Relaxed structures: C2/m Ta2Te3(20-1) on P-4m2 AlInAs2(100) [zincblende (110)]

4 cells of Ta2Te3(20-1) on 6 of AlInAs2(100), with [010] along [011]; the film is strained by +2.4% and −1.1% in the plane and −0.7% along its normal. The learned potential PET-MAD placed the film on the substrate, for up to three pairs of terminations. DFT then relaxed up to 6 Å on each side of the interface, with the rest of the substrate held and the rest of the film rigid, and the same atoms of each slab alone.

The interface (36 Al, 72 As, 36 In, 32 Ta and 48 Te atoms), relaxed in r2SCAN+rVV10:
224
Lattice="4.1398 5.8982 0 -16.5592 11.7964 0 0 0 51.2" pbc="T T F"
As -0.004 1.471 6.688
As -8.284 7.369 6.688
As -4.144 7.369 6.688
As -0.004 7.369 6.688
As -12.423 13.268 6.688
As -8.284 13.268 6.688
Al -2.074 2.555 7.431
Al -10.353 8.453 7.431
Al -6.213 8.454 7.431
Al -2.074 8.453 7.431
Al -14.493 14.352 7.431
Al -10.353 14.352 7.431
In 0.002 0.035 8.919
In -8.278 5.933 8.919
In -4.138 5.933 8.919
In 0.002 5.933 8.919
In -12.418 11.831 8.919
In -8.278 11.831 8.919
As -2.069 4.321 9.098
As 2.07 4.321 9.098
As -10.349 10.22 9.098
As -6.209 10.219 9.098
As -2.069 10.219 9.098
As -10.349 16.118 9.098
As 0 1.577 11.085
Al -2.07 2.933 11.14
As -8.28 7.475 11.085
As -4.14 7.475 11.085
As 0 7.475 11.085
Al -10.35 8.831 11.14
Al -6.21 8.831 11.14
Al -2.07 8.831 11.14
As -12.42 13.373 11.085
As -8.28 13.373 11.085
Al -14.489 14.729 11.14
Al -10.35 14.729 11.14
In 0 0 13.183
As -2.07 4.297 13.183
As 2.07 4.297 13.183
In -8.28 5.898 13.183
In -4.14 5.898 13.183
In 0 5.898 13.183
As -10.35 10.195 13.183
As -6.21 10.195 13.183
As -2.07 10.195 13.183
In -12.419 11.796 13.183
In -8.28 11.796 13.183
As -10.35 16.094 13.183
As 0 1.601 15.253
Al -2.07 2.949 15.253
Al 2.07 2.949 15.253
As -8.28 7.499 15.253
As -4.14 7.499 15.253
As 0 7.499 15.253
Al -10.35 8.847 15.253
Al -6.21 8.847 15.253
Al -2.07 8.847 15.253
As -12.419 13.397 15.253
As -8.28 13.397 15.253
Al -10.35 14.745 15.253
In 0 0 17.323
As -2.07 4.297 17.323
As 2.07 4.297 17.323
In -8.28 5.898 17.323
In -4.14 5.898 17.323
In 0 5.898 17.323
As -10.35 10.195 17.323
As -6.21 10.195 17.323
As -2.07 10.195 17.323
In -12.419 11.796 17.323
In -8.28 11.796 17.323
As -10.35 16.094 17.323
As 0 1.601 19.393
Al -2.07 2.949 19.393
Al 2.07 2.949 19.393
As -8.28 7.499 19.393
As -4.14 7.499 19.393
As 0 7.499 19.393
Al -10.35 8.847 19.393
Al -6.21 8.847 19.393
Al -2.07 8.847 19.393
As -12.419 13.397 19.393
As -8.28 13.397 19.393
Al -10.35 14.745 19.393
In 0 0 21.463
As -2.07 4.297 21.463
As 2.07 4.297 21.463
In -8.28 5.898 21.463
In -4.14 5.898 21.463
In 0 5.898 21.463
As -10.35 10.195 21.463
As -6.21 10.195 21.463
As -2.07 10.195 21.463
In -12.419 11.796 21.463
In -8.28 11.796 21.463
As -10.35 16.094 21.463
As 0 1.601 23.533
Al -2.07 2.949 23.533
Al 2.07 2.949 23.533
As -8.28 7.499 23.533
As -4.14 7.499 23.533
As 0 7.499 23.533
Al -10.35 8.847 23.533
Al -6.21 8.847 23.533
Al -2.07 8.847 23.533
As -12.419 13.397 23.533
As -8.28 13.397 23.533
Al -10.35 14.745 23.533
As -2.087 4.307 25.579
As 2.068 4.286 25.609
In -4.159 5.91 25.601
In -0.001 5.897 25.589
As -10.364 10.192 25.591
As -6.221 10.182 25.611
As -2.08 10.19 25.587
In -12.424 11.814 25.611
In -8.288 11.798 25.599
In -4.149 11.795 25.597
As -10.346 16.091 25.584
In -12.416 17.687 25.582
As 0.001 1.648 27.634
Al -2.067 2.982 27.658
Al 2.07 3.001 27.737
As -8.285 7.519 27.679
As -4.146 7.52 27.688
As -0.007 7.531 27.662
Al -10.357 8.864 27.678
Al -6.214 8.882 27.732
Al -2.086 8.876 27.68
As -12.424 13.43 27.699
As -8.302 13.422 27.687
Al -10.366 14.793 27.684
In -4.119 5.521 29.342
In -0.022 5.528 29.287
In -8.314 11.4 29.304
In -12.518 17.377 29.286
In -4.186 11.441 29.353
In -12.399 11.479 29.409
As -2.049 4.06 29.839
As -2.095 10.034 29.821
As -10.424 16.005 29.803
As 2.032 4.123 29.933
As -10.367 9.953 29.854
As -6.244 10.005 29.917
Te -3.988 5.043 32.618
Te -1.888 7.898 32.567
Te -11.255 12.376 32.563
Te -9.068 15.278 32.626
Te -0.093 4.445 33.28
Te 1.976 7.388 33.261
Te -5.546 8.314 33.275
Te -9.398 8.864 33.28
Te -3.612 11.371 33.282
Te -7.348 11.816 33.267
Te -14.986 12.837 33.268
Te -12.763 15.702 33.27
Ta -0.152 8.918 34.513
Ta -2.216 5.945 34.569
Ta -11.508 10.415 34.562
Ta -9.468 13.323 34.554
Ta -3.154 8.949 34.8
Ta -14.514 10.432 34.81
Ta -12.59 13.222 34.83
Ta -5.348 5.856 34.855
Ta 1.687 3.322 35.124
Ta 3.622 6.088 35.129
Ta -7.637 7.747 35.139
Ta -5.704 10.507 35.127
Ta -1.442 3.184 35.376
Ta 0.644 6.131 35.389
Ta -8.674 10.559 35.391
Ta -6.614 13.501 35.373
Te -3.558 4.681 36.642
Te -1.485 7.662 36.627
Te -8.715 15.017 36.643
Te -5.242 8.122 36.678
Te -3.305 11.141 36.677
Te -10.804 12.09 36.659
Te -14.683 12.625 36.67
Te -12.477 15.493 36.668
Te 0.293 4.167 37.36
Te 2.363 7.116 37.36
Te -9.021 8.591 37.36
Te -6.951 11.54 37.36
Te -3.27 6.737 39.79
Te -1.2 9.686 39.79
Te -12.585 11.16 39.79
Te -10.515 14.109 39.79
Te -6.994 7.188 40.481
Te -4.924 10.137 40.481
Te -14.239 14.56 40.481
Te -12.169 17.509 40.481
Te -1.479 3.251 40.586
Te 0.591 6.2 40.586
Te -8.723 10.624 40.586
Te -6.653 13.573 40.586
Ta -3.572 4.751 41.741
Ta -1.502 7.7 41.741
Ta -10.817 12.124 41.741
Ta -8.747 15.073 41.741
Ta -6.668 4.753 42.013
Ta -4.599 7.702 42.013
Ta -13.913 12.125 42.013
Ta -11.843 15.074 42.013
Ta 0.268 2.012 42.37
Ta 2.338 4.961 42.37
Ta -6.977 9.385 42.37
Ta -4.907 12.334 42.37
Ta -0.766 4.956 42.704
Ta 1.304 7.905 42.704
Ta -10.081 9.38 42.704
Ta -8.011 12.329 42.704
Te -2.876 6.461 43.863
Te -6.654 6.951 43.894
Te -0.806 9.41 43.863
Te -4.584 9.9 43.894
Te -12.19 10.884 43.863
Te -10.121 13.833 43.863
Te -13.898 14.323 43.894
Te -11.828 17.273 43.894
Te -1.032 2.944 44.639
Te 1.038 5.893 44.639
Te -8.277 10.317 44.639
Te -6.207 13.266 44.639

The strained slab of C2/m Ta2Te3(20-1) alone (32 Ta and 48 Te atoms), relaxed in r2SCAN+rVV10:
80
Lattice="4.1398 5.8982 0 -16.5592 11.7964 0 0 0 25.6" pbc="T T F"
Te -3.969 5.003 6.782
Te -1.897 7.958 6.778
Te -11.21 12.379 6.783
Te -9.147 15.325 6.778
Te -0.093 4.446 7.501
Te 1.989 7.395 7.506
Te -5.551 8.344 7.496
Te -9.403 8.876 7.499
Te -3.584 11.363 7.508
Te -7.329 11.815 7.507
Te -14.865 12.766 7.496
Te -12.899 15.789 7.508
Ta -2.22 5.985 8.761
Ta -0.16 8.929 8.75
Ta -11.542 10.398 8.761
Ta -9.468 13.361 8.751
Ta -5.315 5.864 9.041
Ta -3.147 8.947 9.045
Ta -12.463 13.374 9.041
Ta -10.488 16.182 9.046
Ta -0.399 0.353 9.364
Ta 1.57 3.165 9.36
Ta -7.648 7.726 9.359
Ta -5.671 10.538 9.365
Ta -1.422 3.188 9.612
Ta 0.637 6.135 9.602
Ta -8.672 10.554 9.612
Ta -6.602 13.516 9.602
Te -3.543 4.706 10.852
Te -1.464 7.652 10.858
Te -5.247 8.129 10.891
Te -3.271 11.145 10.902
Te -10.787 12.079 10.852
Te -14.559 12.554 10.891
Te -8.712 15.021 10.86
Te -12.587 15.569 10.903
Te 0.298 4.175 11.586
Te 2.368 7.124 11.586
Te -9.017 8.599 11.586
Te -6.947 11.548 11.586
Te -3.266 6.745 14.016
Te -1.196 9.694 14.016
Te -12.58 11.168 14.016
Te -10.51 14.117 14.016
Te -6.99 7.196 14.707
Te -4.92 10.145 14.707
Te -16.304 11.619 14.707
Te -14.234 14.568 14.707
Te -1.474 3.259 14.811
Te 0.596 6.208 14.811
Te -8.719 10.632 14.811
Te -6.649 13.581 14.811
Ta -3.568 4.759 15.967
Ta -1.498 7.708 15.967
Ta -12.882 9.183 15.967
Ta -10.812 12.132 15.967
Ta -6.664 4.761 16.239
Ta -4.594 7.71 16.239
Ta -13.909 12.133 16.239
Ta -11.839 15.083 16.239
Ta 0.272 2.02 16.596
Ta 2.342 4.97 16.596
Ta -9.043 6.444 16.596
Ta -6.973 9.393 16.596
Ta -0.762 4.964 16.93
Ta 1.308 7.913 16.93
Ta -10.076 9.388 16.93
Ta -8.006 12.337 16.93
Te -4.942 3.52 18.088
Te -2.872 6.469 18.088
Te -6.649 6.959 18.12
Te -4.579 9.908 18.12
Te -12.186 10.892 18.088
Te -15.964 11.382 18.12
Te -10.116 13.842 18.088
Te -13.894 14.332 18.12
Te -1.028 2.952 18.865
Te 1.042 5.902 18.865
Te -10.342 7.376 18.865
Te -8.273 10.325 18.865

The interface (36 Al, 72 As, 36 In, 32 Ta and 48 Te atoms), relaxed in r2SCAN+rVV10:
224
Lattice="4.1398 5.8982 0 -16.5592 11.7964 0 0 0 51.2" pbc="T T F"
As -2.072 4.076 6.75
As 2.068 4.076 6.75
As -10.351 9.975 6.75
As -6.211 9.975 6.75
As -2.072 9.975 6.75
As -10.351 15.873 6.75
In -4.142 5.458 7.404
In -0.002 5.458 7.404
In -12.421 11.356 7.404
In -8.281 11.356 7.404
In -4.142 11.357 7.404
In -12.421 17.255 7.404
Al -2.068 2.947 8.931
Al -10.348 8.846 8.931
Al -6.208 8.846 8.931
Al -2.068 8.846 8.931
Al -14.488 14.744 8.931
Al -10.348 14.744 8.931
As 0.001 1.599 8.996
As -8.278 7.498 8.996
As -4.139 7.498 8.996
As 0.001 7.498 8.996
As -12.418 13.396 8.996
As -8.278 13.396 8.996
As -2.066 4.267 11.053
As 2.074 4.267 11.053
In -4.135 5.884 11.092
In 0.004 5.884 11.092
As -10.346 10.165 11.053
As -6.206 10.165 11.053
As -2.066 10.165 11.053
In -12.415 11.782 11.092
In -8.275 11.782 11.092
In -4.136 11.782 11.092
As -10.346 16.063 11.053
In -12.415 17.68 11.092
As 0 1.601 13.137
Al -2.07 2.949 13.137
Al 2.07 2.949 13.137
As -8.28 7.499 13.137
As -4.14 7.499 13.137
As 0 7.499 13.137
Al -10.35 8.847 13.137
Al -6.21 8.847 13.137
Al -2.07 8.847 13.137
As -12.419 13.397 13.137
As -8.28 13.397 13.137
Al -10.35 14.745 13.137
In 0 0 15.207
As -2.07 4.297 15.207
As 2.07 4.297 15.207
In -8.28 5.898 15.207
In -4.14 5.898 15.207
In 0 5.898 15.207
As -10.35 10.195 15.207
As -6.21 10.195 15.207
As -2.07 10.195 15.207
In -12.419 11.796 15.207
In -8.28 11.796 15.207
As -10.35 16.094 15.207
As 0 1.601 17.277
Al -2.07 2.949 17.277
Al 2.07 2.949 17.277
As -8.28 7.499 17.277
As -4.14 7.499 17.277
As 0 7.499 17.277
Al -10.35 8.847 17.277
Al -6.21 8.847 17.277
Al -2.07 8.847 17.277
As -12.419 13.397 17.277
As -8.28 13.397 17.277
Al -10.35 14.745 17.277
In 0 0 19.347
As -2.07 4.297 19.347
As 2.07 4.297 19.347
In -8.28 5.898 19.347
In -4.14 5.898 19.347
In 0 5.898 19.347
As -10.35 10.195 19.347
As -6.21 10.195 19.347
As -2.07 10.195 19.347
In -12.419 11.796 19.347
In -8.28 11.796 19.347
As -10.35 16.094 19.347
As 0 1.601 21.417
Al -2.07 2.949 21.417
Al 2.07 2.949 21.417
As -8.28 7.499 21.417
As -4.14 7.499 21.417
As 0 7.499 21.417
Al -10.35 8.847 21.417
Al -6.21 8.847 21.417
Al -2.07 8.847 21.417
As -12.419 13.397 21.417
As -8.28 13.397 21.417
Al -10.35 14.745 21.417
In 0 0 23.487
As -2.07 4.297 23.487
As 2.07 4.297 23.487
In -8.28 5.898 23.487
In -4.14 5.898 23.487
In 0 5.898 23.487
As -10.35 10.195 23.487
As -6.21 10.195 23.487
As -2.07 10.195 23.487
In -12.419 11.796 23.487
In -8.28 11.796 23.487
As -10.35 16.094 23.487
Al -2.082 2.932 25.522
Al 2.045 2.945 25.541
Al -10.352 8.836 25.518
Al -2.072 8.843 25.532
Al -10.356 14.738 25.523
As -0.016 1.575 25.572
As -8.274 7.498 25.567
As -4.148 7.494 25.569
As -0.009 7.466 25.595
Al -6.208 8.862 25.553
As -12.439 13.4 25.555
As -8.284 13.376 25.584
As -2.081 4.335 27.55
As -10.374 10.273 27.521
As 2.045 4.28 27.621
As -6.212 10.253 27.615
As -2.087 10.252 27.57
As -10.381 16.141 27.551
In -4.139 5.938 27.695
In 4.08 5.914 27.699
In -8.293 5.966 27.708
In -12.449 11.85 27.677
In 0.002 5.92 27.755
In -8.287 11.853 27.753
Al -2.138 2.587 29.228
Al -10.465 8.549 29.203
Al -2.085 8.464 29.212
Al -10.387 14.355 29.188
Al -6.149 8.625 29.437
Al -14.506 14.364 29.382
As -8.347 7.533 29.831
As -0.083 1.477 29.882
As -4.119 7.33 29.919
As -12.403 13.205 29.927
As -0.039 7.38 29.969
As -8.334 13.3 29.982
Te -5.353 9.561 32.462
Te -14.582 14.04 32.536
Te -12.508 16.891 32.499
Te -7.279 6.553 32.569
Te -1.805 2.658 33.211
Te 0.382 5.509 33.209
Te -3.465 6.043 33.229
Te -1.414 9 33.204
Te -9.068 10.032 33.204
Te -12.785 10.479 33.203
Te -6.82 12.888 33.217
Te -10.707 13.437 33.227
Ta -14.911 12.016 34.444
Ta -5.571 7.602 34.481
Ta -3.54 10.484 34.473
Ta -12.833 14.941 34.51
Ta 2.782 6.133 34.73
Ta -8.575 7.628 34.737
Ta 0.603 3.056 34.773
Ta -6.671 10.396 34.754
Ta -1.704 4.922 35.077
Ta 0.241 7.705 35.06
Ta -11.142 9.168 35.068
Ta -8.928 12.313 35.064
Ta -4.829 4.788 35.316
Ta -2.744 7.75 35.329
Ta -12.066 12.177 35.316
Ta -9.981 15.126 35.332
Te -1.494 2.429 36.604
Te 0.692 5.317 36.609
Te -6.93 6.298 36.563
Te -4.881 9.271 36.587
Te -8.75 9.813 36.607
Te -6.533 12.672 36.605
Te -14.178 13.676 36.577
Te -12.103 16.662 36.565
Te -3.086 5.779 37.297
Te -1.016 8.729 37.297
Te -12.4 10.203 37.297
Te -10.33 13.152 37.297
Te 0.596 0.976 39.727
Te 2.666 3.926 39.727
Te -6.649 8.349 39.727
Te -4.579 11.298 39.727
Te -1.059 4.377 40.418
Te 1.011 7.326 40.418
Te -10.373 8.8 40.418
Te -8.303 11.749 40.418
Te -4.858 4.864 40.523
Te -2.788 7.813 40.523
Te -12.102 12.237 40.523
Te -10.032 15.186 40.523
Ta -6.951 6.364 41.678
Ta -4.881 9.313 41.678
Ta -14.196 13.736 41.678
Ta -12.126 16.686 41.678
Ta -0.733 1.942 41.95
Ta 1.337 4.891 41.95
Ta -7.978 9.315 41.95
Ta -5.908 12.264 41.95
Ta -3.111 3.625 42.307
Ta -1.041 6.574 42.307
Ta -10.356 10.998 42.307
Ta -8.286 13.947 42.307
Ta -4.145 6.569 42.642
Ta -2.075 9.518 42.642
Ta -13.46 10.992 42.642
Ta -11.39 13.941 42.642
Te -0.718 4.14 43.831
Te 1.352 7.089 43.831
Te -6.255 8.073 43.8
Te -10.033 8.563 43.831
Te -4.185 11.023 43.8
Te -7.963 11.512 43.831
Te -15.57 12.497 43.8
Te -13.5 15.446 43.8
Te -4.411 4.557 44.577
Te -2.342 7.506 44.577
Te -11.656 11.93 44.577
Te -9.586 14.879 44.577
